Relaxed structures from a DFT study of the aqueous equilibrium [Fe(H2O)6]²⁺ + CN⁻ ⇌ [Fe(CN)(H2O)5]⁺ + H2O; ligand, in any protonation state: cyanide

They can include metastable forms and fragments. Learned potentials proposed many of the starting structures.

A dissolved species (1 C, 1 Fe, 10 H, 1 N and 5 O atoms, charge +1, quintet), relaxed in B3LYP-D4 in a continuum of water:
18
pbc="F F F"
Fe -0.104 -0.017 0.165
C -1.58 0.345 1.645
N -2.398 0.539 2.46
O 1.463 -0.266 -1.348
O -0.717 -2.049 -0.313
O 0.778 1.955 0.412
O 1.34 -0.895 1.554
O -1.384 0.623 -1.494
H 2.379 -0.101 -1.074
H 1.353 0.22 -2.181
H -1.58 -2.105 -0.754
H -0.778 -2.648 0.449
H 1.117 2.383 -0.392
H 0.218 2.62 0.845
H 0.993 -1.212 2.403
H 1.923 -1.6 1.231
H -2.064 1.285 -1.293
H -0.96 0.924 -2.314

A dissolved species (1 C, 1 Fe, 8 H, 1 N and 4 O atoms, charge +1, quintet), relaxed in B3LYP-D4 in a continuum of water:
15
pbc="F F F"
Fe -0.076 -0.049 -0.121
C -1.094 -0.718 -1.802
N -1.665 -1.098 -2.75
O 0.777 -1.404 1.205
O 1.847 0.1 -1.11
O 0.126 1.983 0.273
O -1.809 -0.064 1.178
H -0.66 2.5 0.514
H -1.835 0.523 1.951
H 0.195 -1.997 1.71
H 2.05 -0.544 -1.807
H -2.682 0.004 0.761
H 0.644 2.532 -0.338
H 1.53 -1.941 0.907
H 2.652 0.173 -0.572

A dissolved species (1 C, 1 Fe, 10 H, 1 N and 5 O atoms, charge +1, quintet), relaxed in B3LYP-D4 in a continuum of water:
18
pbc="F F F"
Fe -0.001 0.202 0.148
C -0.156 2.269 0.585
N -0.238 3.413 0.823
O -0.603 -0.455 2.152
O -2.071 0.012 -0.501
O 0.126 -1.93 -0.287
O 0.675 0.504 -1.928
O 2.082 0.045 0.753
H -1.126 0.176 2.672
H -1.083 -1.297 2.211
H -2.239 -0.695 -1.145
H -2.463 0.813 -0.886
H 0.55 -2.499 0.376
H 0.502 -2.2 -1.14
H 0.429 1.351 -2.332
H 0.424 -0.174 -2.575
H 2.67 -0.425 0.139
H 2.522 0.892 0.934

A dissolved species (1 C, 1 Fe, 8 H, 1 N and 4 O atoms, charge +1, quintet), relaxed in B3LYP-D4 in a continuum of water:
15
pbc="F F F"
Fe 0.115 -0.104 -0.241
C 0.828 -0.407 -2.171
N 1.226 -0.559 -3.261
O 1.993 0.65 0.529
O -1.873 -0.851 -0.658
O -0.742 1.737 0.221
O 0.283 -1.639 1.142
H 2.489 1.273 -0.025
H 2.024 1.013 1.429
H -2.282 -0.6 -1.501
H -2.569 -0.756 0.013
H -1.693 1.789 0.413
H -0.294 2.327 0.851
H 0.95 -1.667 1.845
H -0.455 -2.208 1.414

A dissolved species (1 C, 1 Fe, 12 H, 1 N and 6 O atoms, charge +1, quintet), relaxed in B3LYP-D4 in a continuum of water:
21
pbc="F F F"
Fe 0.051 -0.284 0.085
C 1.747 -1.466 0.503
N 2.685 -2.127 0.734
O -0.65 -0.048 2.317
O -1.516 1.101 -0.388
O -1.423 -1.901 0.498
O -0.481 -1.308 -1.97
O 1.114 1.573 1.102
O 1.23 0.75 -1.666
H -0.169 0.776 2.505
H -1.588 0.176 2.421
H -1.611 1.896 0.16
H -1.607 1.399 -1.307
H -1.377 -2.246 1.404
H -1.311 -2.672 -0.081
H 0.036 -0.721 -2.547
H -1.404 -1.182 -2.243
H 2.078 1.471 1.14
H 0.97 2.412 0.636
H 2.192 0.705 -1.544
H 1.033 1.696 -1.759

A dissolved species with 12 outer waters (1 C, 1 Fe, 34 H, 1 N and 17 O atoms, charge +1, quintet), relaxed in B3LYP-D4 in a continuum of water:
54
pbc="F F F"
Fe 0.435 -0.273 -0.235
C 0.221 1.747 -0.884
N 0.002 2.857 -1.189
O -0.505 0.114 1.745
O -1.472 -0.9 -1.069
O 0.454 -2.41 0.477
O 1.376 -0.947 -2.134
O 2.381 -0.036 0.603
H -0.494 1.067 2.008
H -1.45 -0.164 1.701
H -2.16 -0.947 -0.362
H -1.83 -0.319 -1.789
H 1.279 -2.607 0.987
H 0.432 -2.996 -0.307
H 0.986 -0.454 -2.909
H 1.13 -1.88 -2.283
H 3.055 0.195 -0.082
H 2.443 0.607 1.363
O 3.847 0.215 -1.666
H 3.088 -0.315 -2.001
H 4.615 -0.373 -1.723
O -1.673 -3.31 2.002
H -1.96 -4.156 1.626
H -0.887 -3.043 1.466
O 2.687 -2.44 2.033
H 2.873 -1.632 1.508
H 2.175 -2.076 2.789
O -2.381 3.317 -2.71
H -3.081 3.629 -2.116
H -1.564 3.323 -2.163
O -2.926 -1.055 1.232
H -3.844 -0.904 1.499
H -2.663 -1.95 1.57
O 1.08 -0.943 3.741
H 0.607 -1.129 4.566
H 0.394 -0.658 3.09
O -0.252 -3.255 -2.043
H -0.933 -2.576 -1.848
H -0.716 -4.01 -2.433
O -2.295 0.633 -3.143
H -2.436 1.605 -2.994
H -3.053 0.327 -3.664
O 0.251 0.393 -4.161
H 0.24 -0.116 -4.986
H -0.695 0.469 -3.889
O 2.351 1.438 2.84
H 1.537 1.985 2.762
H 2.052 0.663 3.361
O -0.327 4.786 0.871
H -0.25 4.241 0.055
H -1.207 5.191 0.82
O -0.143 2.68 2.602
H -0.252 3.476 2.02
H -0.544 2.916 3.452
